Relaxed structures from a DFT study of SiF2 adsorbed on β-Si3N4(0001) with 6.0 NH2 and 6.0 NH per nm²

They can include metastable forms and reference structures, such as a clean host or a free molecule. Learned potentials proposed many of the starting structures, and made any amorphous part.

A slab (F2H45N69Si46), relaxed in r2SCAN+rVV10 with the first 60 atoms held:
162
Lattice="13.1581 0 0 -6.5791 11.3953 0 0 0 26" pbc="T T F"
H 10.907 0.976 5
H 6.859 1.361 5
H 1.971 1.461 5
H 4.328 4.775 5
H 0.28 5.159 5
H 8.55 5.26 5
H -2.251 8.573 5
H 6.859 8.957 5
H 1.971 9.058 5
H 4.546 1.866 5.36
H -0.657 2.727 5.36
H 9.268 3.005 5.359
H -2.033 5.664 5.36
H 5.922 6.525 5.36
H 2.689 6.803 5.359
H 4.546 9.463 5.36
H -0.657 10.323 5.36
H -3.89 10.602 5.359
N 8.772 0 6.197
Si 10.487 0.212 6.197
Si 7.731 1.379 6.197
Si 1.52 2.207 6.197
N -0.203 2.392 6.197
N 4.609 2.426 6.197
N 8.752 2.779 6.197
N 2.193 3.798 6.197
Si 3.908 4.011 6.197
Si 1.152 5.177 6.197
Si 8.099 6.006 6.197
N -1.97 6.225 6.197
N 6.376 6.191 6.197
N 2.173 6.577 6.197
N -4.386 7.597 6.197
Si -2.672 7.809 6.197
Si 7.731 8.975 6.197
Si 1.52 9.804 6.197
N -0.203 9.989 6.197
N 4.609 10.023 6.197
N -4.406 10.375 6.197
N 4.386 0 7.649
N 10.985 1.02 7.649
N 1.97 1.372 7.649
N 6.782 1.406 7.649
Si 5.059 1.591 7.649
Si -1.152 2.42 7.649
Si 9.251 3.586 7.649
N -2.193 3.799 7.649
N 4.406 4.818 7.649
N 0.203 5.205 7.649
N 8.549 5.171 7.649
Si -1.52 5.389 7.649
Si 5.427 6.218 7.649
Si 2.672 7.384 7.649
N 4.386 7.597 7.649
N -2.173 8.617 7.649
N 1.97 8.969 7.649
N 6.782 9.003 7.649
Si 5.059 9.188 7.649
Si -1.152 10.017 7.649
Si -3.908 11.183 7.649
N 8.771 -0.001 9.125
Si 10.49 0.199 9.102
Si 7.737 1.387 9.101
Si 1.513 2.208 9.103
N -0.216 2.395 9.099
N 4.618 2.412 9.096
N 8.756 2.791 9.093
N 2.194 3.8 9.122
Si 3.917 3.998 9.104
Si 1.162 5.187 9.091
Si 8.083 6.009 9.101
N -1.965 6.212 9.093
N 6.358 6.191 9.097
N 2.177 6.593 9.098
N -4.386 7.598 9.128
Si -2.666 7.8 9.102
Si 7.738 8.988 9.103
Si 1.506 9.804 9.104
N -0.219 9.986 9.096
N 4.619 10.01 9.096
N -4.397 10.389 9.097
N 0.207 5.208 10.543
Si -1.516 5.379 10.547
N 10.977 1.005 10.558
N 1.972 1.383 10.554
N 6.796 1.416 10.555
Si 5.076 1.585 10.559
Si -1.169 2.405 10.551
Si 9.236 3.602 10.552
N 10.956 3.795 10.643
N 4.409 4.799 10.556
N 8.533 5.179 10.555
Si 5.413 6.202 10.56
Si 2.665 7.406 10.559
N -2.162 8.593 10.559
N 1.957 8.979 10.559
N 6.797 9.013 10.558
Si 5.079 9.181 10.557
Si -1.158 10.002 10.561
Si -3.909 11.199 10.559
N 4.384 7.595 10.653
N -2.189 11.391 10.653
N -0.154 2.398 11.925
N 4.576 2.455 11.94
N 8.744 2.726 11.935
N -2.021 6.234 11.948
N 6.417 6.204 11.942
N 2.147 6.534 11.939
N -0.152 10.002 11.942
N 4.576 10.05 11.941
N -4.411 10.328 11.943
Si 10.472 0.216 12.016
Si 7.717 1.359 12.023
Si 1.541 2.196 12.028
Si 3.908 4.025 12.03
Si 1.18 5.141 11.963
Si 8.109 6.008 12.019
Si -2.68 7.825 12.024
Si 7.724 8.959 12.025
Si 1.543 9.798 12.036
N 2.195 3.788 12.14
N 8.772 0.004 12.173
N -4.382 7.594 12.175
H 4.189 1.828 12.643
H 9.466 2.759 12.648
H -2.533 5.609 12.577
H 6.067 6.86 12.639
H 4.15 9.417 12.62
H -3.667 10.301 12.638
H -0.506 10.656 12.639
H 2.872 6.529 12.657
H -0.7 2.429 12.776
H -0.585 5.901 13.235
N 6.731 1.289 13.434
N 4.293 4.916 13.442
N 8.691 5.178 13.421
N -2.231 8.708 13.435
N 6.731 8.869 13.431
N 2.134 9.011 13.445
N 10.961 1.069 13.458
N 2.066 1.42 13.464
N 0.182 5.245 13.451
H 6.076 2.035 13.613
H 8.326 4.255 13.603
H -0.277 4.355 13.647
H -1.25 8.896 13.583
H 6.039 9.586 13.585
H 1.792 0.47 13.661
H 5.254 5.127 13.661
H 1.815 8.096 13.743
H 11.888 0.856 13.805
H 10.304 0.959 14.22
H 7.185 0.976 14.279
H 2.083 2.006 14.289
H 3.742 4.703 14.263
H 8.704 5.734 14.265
H -2.666 8.383 14.288
H 7.206 8.617 14.286
H 2.216 9.613 14.253
Si 1.007 5.787 15.16
F 1.794 4.332 15.293
F -0.364 5.382 15.965

A slab (F2H45N69Si46), relaxed in r2SCAN+rVV10 with the first 60 atoms held:
162
Lattice="13.1581 0 0 -6.5791 11.3953 0 0 0 26" pbc="T T F"
H 10.907 0.976 5
H 6.859 1.361 5
H 1.971 1.461 5
H 4.328 4.775 5
H 0.28 5.159 5
H 8.55 5.26 5
H -2.251 8.573 5
H 6.859 8.957 5
H 1.971 9.058 5
H 4.546 1.866 5.36
H -0.657 2.727 5.36
H 9.268 3.005 5.359
H -2.033 5.664 5.36
H 5.922 6.525 5.36
H 2.689 6.803 5.359
H 4.546 9.463 5.36
H -0.657 10.323 5.36
H -3.89 10.602 5.359
N 8.772 0 6.197
Si 10.487 0.212 6.197
Si 7.731 1.379 6.197
Si 1.52 2.207 6.197
N -0.203 2.392 6.197
N 4.609 2.426 6.197
N 8.752 2.779 6.197
N 2.193 3.798 6.197
Si 3.908 4.011 6.197
Si 1.152 5.177 6.197
Si 8.099 6.006 6.197
N -1.97 6.225 6.197
N 6.376 6.191 6.197
N 2.173 6.577 6.197
N -4.386 7.597 6.197
Si -2.672 7.809 6.197
Si 7.731 8.975 6.197
Si 1.52 9.804 6.197
N -0.203 9.989 6.197
N 4.609 10.023 6.197
N -4.406 10.375 6.197
N 4.386 0 7.649
N 10.985 1.02 7.649
N 1.97 1.372 7.649
N 6.782 1.406 7.649
Si 5.059 1.591 7.649
Si -1.152 2.42 7.649
Si 9.251 3.586 7.649
N -2.193 3.799 7.649
N 4.406 4.818 7.649
N 0.203 5.205 7.649
N 8.549 5.171 7.649
Si -1.52 5.389 7.649
Si 5.427 6.218 7.649
Si 2.672 7.384 7.649
N 4.386 7.597 7.649
N -2.173 8.617 7.649
N 1.97 8.969 7.649
N 6.782 9.003 7.649
Si 5.059 9.188 7.649
Si -1.152 10.017 7.649
Si -3.908 11.183 7.649
N 8.774 0.001 9.129
Si 10.494 0.201 9.104
Si 7.74 1.39 9.104
Si 1.506 2.212 9.088
N -0.219 2.388 9.098
N 4.613 2.413 9.101
N 8.761 2.793 9.097
N 2.191 3.799 9.124
Si 3.912 4.004 9.103
Si 1.158 5.193 9.104
Si 8.084 6.006 9.103
N -1.961 6.21 9.096
N 6.359 6.19 9.095
N 2.181 6.593 9.096
N -4.387 7.596 9.129
Si -2.666 7.795 9.101
Si 7.736 8.984 9.102
Si 1.509 9.805 9.102
N -0.217 9.988 9.094
N 4.617 10.011 9.095
N -4.399 10.386 9.091
N 1.966 1.375 10.537
Si -3.904 11.189 10.547
N 10.988 1.002 10.561
N 6.798 1.41 10.56
Si 5.079 1.584 10.555
Si -1.164 2.404 10.561
Si 9.249 3.606 10.558
N 4.395 4.813 10.554
N 0.22 5.216 10.558
N 8.535 5.178 10.557
Si -1.498 5.387 10.561
Si 5.413 6.21 10.557
Si 2.666 7.401 10.561
N -2.172 8.601 10.553
N 1.952 8.975 10.557
N 6.793 9.021 10.556
Si 5.072 9.187 10.559
Si -1.16 9.999 10.553
N -2.189 11.39 10.648
N -2.188 3.797 10.657
N 4.385 7.601 10.651
N -0.149 2.398 11.949
N 4.565 2.465 11.927
N 8.746 2.734 11.94
N 6.424 6.22 11.935
N -2.009 6.26 11.937
N 2.165 6.532 11.944
N -0.156 10.01 11.936
N 4.563 10.056 11.94
N -4.401 10.323 11.937
Si 10.475 0.231 12.03
Si 7.731 1.366 12.022
Si 1.544 2.245 11.957
Si 3.908 4.041 12.032
Si 1.136 5.173 12.037
Si 8.119 6.01 12.022
Si -2.682 7.825 12.019
Si 7.718 8.959 12.02
Si 1.54 9.801 12.025
N 2.199 3.805 12.162
N -4.387 7.603 12.176
N 2.189 11.393 12.181
H 9.5 2.691 12.626
H -0.478 3.089 12.626
H -2.396 5.629 12.637
H 2.904 6.501 12.645
H 6.08 6.886 12.626
H 4.157 9.421 12.627
H -3.628 10.227 12.597
H -0.538 10.63 12.645
H 4.765 1.973 12.788
H 1.501 0.412 13.396
N 10.888 1.141 13.434
N 1.962 1.324 13.443
N 4.343 4.912 13.443
N 0.151 5.068 13.429
N 8.686 5.19 13.43
N -2.253 8.741 13.422
N 6.726 8.901 13.429
N 2.097 8.981 13.434
H 2.958 1.102 13.467
N 6.746 1.349 13.458
H 11.847 1.388 13.622
H 8.393 4.237 13.583
H 5.316 5.152 13.565
H 1.788 8.036 13.605
H -1.27 8.889 13.6
H 6.048 9.637 13.565
H -0.511 5.79 13.658
H 6.405 2.24 13.796
H 7.176 0.857 14.23
H 0.508 4.574 14.24
H 10.405 0.881 14.282
H 3.943 4.531 14.292
H 8.656 5.729 14.283
H -2.733 8.461 14.267
H 7.215 8.694 14.289
H 2.12 9.527 14.283
Si 1.644 2.209 15.185
F 3.244 2.646 15.238
F 1.756 0.773 15.966

A slab (F2H45N69Si46), relaxed in r2SCAN+rVV10 with the first 60 atoms held:
162
Lattice="13.1581 0 0 -6.5791 11.3953 0 0 0 26" pbc="T T F"
H 10.907 0.976 5
H 6.859 1.361 5
H 1.971 1.461 5
H 4.328 4.775 5
H 0.28 5.159 5
H 8.55 5.26 5
H -2.251 8.573 5
H 6.859 8.957 5
H 1.971 9.058 5
H 4.546 1.866 5.36
H -0.657 2.727 5.36
H 9.268 3.005 5.359
H -2.033 5.664 5.36
H 5.922 6.525 5.36
H 2.689 6.803 5.359
H 4.546 9.463 5.36
H -0.657 10.323 5.36
H -3.89 10.602 5.359
N 8.772 0 6.197
Si 10.487 0.212 6.197
Si 7.731 1.379 6.197
Si 1.52 2.207 6.197
N -0.203 2.392 6.197
N 4.609 2.426 6.197
N 8.752 2.779 6.197
N 2.193 3.798 6.197
Si 3.908 4.011 6.197
Si 1.152 5.177 6.197
Si 8.099 6.006 6.197
N -1.97 6.225 6.197
N 6.376 6.191 6.197
N 2.173 6.577 6.197
N -4.386 7.597 6.197
Si -2.672 7.809 6.197
Si 7.731 8.975 6.197
Si 1.52 9.804 6.197
N -0.203 9.989 6.197
N 4.609 10.023 6.197
N -4.406 10.375 6.197
N 4.386 0 7.649
N 10.985 1.02 7.649
N 1.97 1.372 7.649
N 6.782 1.406 7.649
Si 5.059 1.591 7.649
Si -1.152 2.42 7.649
Si 9.251 3.586 7.649
N -2.193 3.799 7.649
N 4.406 4.818 7.649
N 0.203 5.205 7.649
N 8.549 5.171 7.649
Si -1.52 5.389 7.649
Si 5.427 6.218 7.649
Si 2.672 7.384 7.649
N 4.386 7.597 7.649
N -2.173 8.617 7.649
N 1.97 8.969 7.649
N 6.782 9.003 7.649
Si 5.059 9.188 7.649
Si -1.152 10.017 7.649
Si -3.908 11.183 7.649
N 8.773 0.001 9.127
Si 10.494 0.201 9.104
Si 7.74 1.389 9.103
Si 1.506 2.211 9.092
N -0.219 2.387 9.099
N 4.612 2.413 9.101
N 8.759 2.793 9.097
N 2.191 3.799 9.119
Si 3.91 4.005 9.102
Si 1.159 5.192 9.103
Si 8.084 6.006 9.103
N -1.962 6.209 9.097
N 6.36 6.191 9.096
N 2.181 6.592 9.095
N -4.387 7.596 9.129
Si -2.666 7.794 9.1
Si 7.736 8.984 9.102
Si 1.51 9.805 9.101
N -0.216 9.987 9.093
N 4.618 10.012 9.095
N -4.399 10.387 9.092
N 1.967 1.376 10.545
Si -3.903 11.192 10.546
N 10.984 1.003 10.56
N 6.798 1.407 10.56
Si 5.078 1.583 10.553
Si -1.163 2.401 10.564
Si 9.25 3.606 10.557
N 4.393 4.816 10.552
N 0.22 5.217 10.555
N 8.535 5.178 10.557
Si -1.497 5.385 10.561
Si 5.413 6.209 10.558
Si 2.668 7.401 10.559
N -2.173 8.599 10.553
N 1.953 8.976 10.555
N 6.796 9.023 10.557
Si 5.074 9.189 10.559
Si -1.16 9.997 10.551
N -2.188 11.388 10.644
N -2.187 3.796 10.656
N 4.387 7.602 10.651
N -0.15 2.383 11.949
N 4.576 2.464 11.93
N 8.747 2.737 11.941
N 6.421 6.211 11.939
N -2.002 6.256 11.94
N 2.165 6.536 11.94
N -0.156 10.007 11.935
N 4.57 10.058 11.942
N -4.392 10.322 11.943
Si 10.479 0.233 12.034
Si 7.738 1.364 12.016
Si 1.54 2.25 11.971
Si 3.908 4.037 12.027
Si 1.14 5.171 12.03
Si 8.118 6.008 12.023
Si -2.679 7.818 12.017
Si 7.719 8.958 12.022
Si 1.541 9.8 12.023
N 2.201 3.807 12.135
N -4.386 7.601 12.176
N 2.189 11.39 12.174
H 9.51 2.679 12.618
H -2.387 5.625 12.641
H 2.903 6.508 12.642
H 6.073 6.869 12.635
H 4.174 9.423 12.634
H -3.599 10.198 12.577
H -0.499 3.017 12.668
H -0.554 10.601 12.655
H 4.921 2.028 12.777
H 1.745 0.346 13.265
N 10.867 1.139 13.439
N 2.027 1.321 13.442
H 3.048 1.272 13.427
N 0.173 5.066 13.436
N 8.691 5.193 13.431
N -2.251 8.735 13.422
N 6.73 8.905 13.432
N 2.093 8.982 13.435
N 6.76 1.378 13.465
N 4.324 4.886 13.456
H 8.424 4.233 13.581
H 5.286 5.129 13.636
H 1.786 8.038 13.612
H -1.267 8.865 13.607
H 6.067 9.654 13.573
H 11.812 1.385 13.696
H -0.483 5.792 13.669
H 6.545 2.293 13.84
H 7.148 0.815 14.211
H 0.584 4.626 14.247
H 10.325 0.914 14.261
H 3.829 4.583 14.285
H 8.667 5.729 14.286
H -2.739 8.456 14.263
H 7.225 8.695 14.288
H 2.141 9.53 14.281
F 0.068 2.279 14.956
F 2.334 3.244 15.232
Si 1.594 1.766 15.331

A slab (F2H45N69Si46), relaxed in r2SCAN+rVV10 with the first 60 atoms held:
162
Lattice="13.1581 0 0 -6.5791 11.3953 0 0 0 26" pbc="T T F"
H 10.907 0.976 5
H 6.859 1.361 5
H 1.971 1.461 5
H 4.328 4.775 5
H 0.28 5.159 5
H 8.55 5.26 5
H -2.251 8.573 5
H 6.859 8.957 5
H 1.971 9.058 5
H 4.546 1.866 5.36
H -0.657 2.727 5.36
H 9.268 3.005 5.359
H -2.033 5.664 5.36
H 5.922 6.525 5.36
H 2.689 6.803 5.359
H 4.546 9.463 5.36
H -0.657 10.323 5.36
H -3.89 10.602 5.359
N 8.772 0 6.197
Si 10.487 0.212 6.197
Si 7.731 1.379 6.197
Si 1.52 2.207 6.197
N -0.203 2.392 6.197
N 4.609 2.426 6.197
N 8.752 2.779 6.197
N 2.193 3.798 6.197
Si 3.908 4.011 6.197
Si 1.152 5.177 6.197
Si 8.099 6.006 6.197
N -1.97 6.225 6.197
N 6.376 6.191 6.197
N 2.173 6.577 6.197
N -4.386 7.597 6.197
Si -2.672 7.809 6.197
Si 7.731 8.975 6.197
Si 1.52 9.804 6.197
N -0.203 9.989 6.197
N 4.609 10.023 6.197
N -4.406 10.375 6.197
N 4.386 0 7.649
N 10.985 1.02 7.649
N 1.97 1.372 7.649
N 6.782 1.406 7.649
Si 5.059 1.591 7.649
Si -1.152 2.42 7.649
Si 9.251 3.586 7.649
N -2.193 3.799 7.649
N 4.406 4.818 7.649
N 0.203 5.205 7.649
N 8.549 5.171 7.649
Si -1.52 5.389 7.649
Si 5.427 6.218 7.649
Si 2.672 7.384 7.649
N 4.386 7.597 7.649
N -2.173 8.617 7.649
N 1.97 8.969 7.649
N 6.782 9.003 7.649
Si 5.059 9.188 7.649
Si -1.152 10.017 7.649
Si -3.908 11.183 7.649
N 8.771 0.001 9.127
Si 10.49 0.203 9.102
Si 7.737 1.391 9.105
Si 1.503 2.206 9.103
N -0.221 2.39 9.096
N 4.62 2.416 9.099
N 8.758 2.792 9.095
N 2.193 3.796 9.121
Si 3.91 3.997 9.089
Si 1.154 5.183 9.103
Si 8.089 6.007 9.102
N -1.962 6.211 9.096
N 6.363 6.192 9.091
N 2.182 6.586 9.101
N -4.385 7.597 9.128
Si -2.664 7.797 9.103
Si 7.741 8.988 9.101
Si 1.506 9.807 9.103
N -0.22 9.988 9.097
N 4.617 10.013 9.094
N -4.396 10.39 9.097
N 4.4 4.819 10.537
Si 5.42 6.219 10.546
N 10.986 1.003 10.556
N 1.951 1.379 10.556
N 6.797 1.416 10.561
Si 5.08 1.591 10.565
Si -1.166 2.408 10.559
Si 9.242 3.599 10.559
N 0.211 5.195 10.553
N 8.528 5.173 10.556
Si -1.505 5.383 10.559
Si 2.669 7.406 10.554
N 4.389 7.606 10.646
N -2.173 8.601 10.558
N 1.96 8.982 10.561
N 6.797 9.013 10.554
Si 5.081 9.191 10.552
Si -1.169 10.006 10.558
Si -3.915 11.203 10.561
N 4.385 0.007 10.658
N 10.96 3.797 10.652
N -0.163 2.407 11.941
N 4.589 2.482 11.948
N 8.741 2.728 11.942
N 6.417 6.222 11.937
N -2.007 6.255 11.941
N 2.159 6.528 11.93
N -0.165 10.006 11.943
N 4.568 10.058 11.934
N -4.416 10.329 11.94
Si 10.477 0.234 12.024
Si 7.715 1.364 12.036
Si 1.53 2.199 12.027
Si 3.862 4.014 11.959
Si 1.128 5.165 12.028
Si 8.118 6.003 12.022
Si -2.683 7.824 12.024
Si 7.726 8.961 12.019
Si 1.528 9.818 12.018
N 2.182 3.801 12.14
N 8.775 0.001 12.176
N 8.769 7.594 12.175
H 9.488 2.704 12.634
H -0.51 3.058 12.643
H -2.404 5.624 12.637
H 6.114 6.942 12.596
H -3.673 10.304 12.637
H -0.5 10.692 12.62
H 4.214 1.864 12.667
H 4.26 9.417 12.658
H 2.374 7.036 12.779
N 10.91 1.121 13.436
N 6.735 1.252 13.443
N 2.105 1.406 13.432
N 4.389 4.88 13.448
H 5.411 4.953 13.449
N 8.664 5.176 13.433
H 4.063 5.844 13.376
N -2.265 8.729 13.431
N 6.719 8.879 13.424
N 0.188 5.099 13.461
N 2.008 8.964 13.465
H 1.807 0.466 13.639
H 11.881 1.323 13.616
H 8.346 4.229 13.579
H -0.497 5.816 13.645
H -1.299 8.973 13.586
H 6.12 9.668 13.613
H 6.069 1.962 13.709
H 1.33 8.312 13.839
H 2.296 9.582 14.213
H 7.203 0.887 14.26
H 10.407 0.893 14.281
H 2.21 1.971 14.265
H 0.706 4.831 14.29
H 8.6 5.713 14.287
H -2.72 8.441 14.286
H 7.201 8.587 14.264
F 4.633 2.839 15.041
Si 3.774 4.242 15.217
F 4.927 5.139 15.961
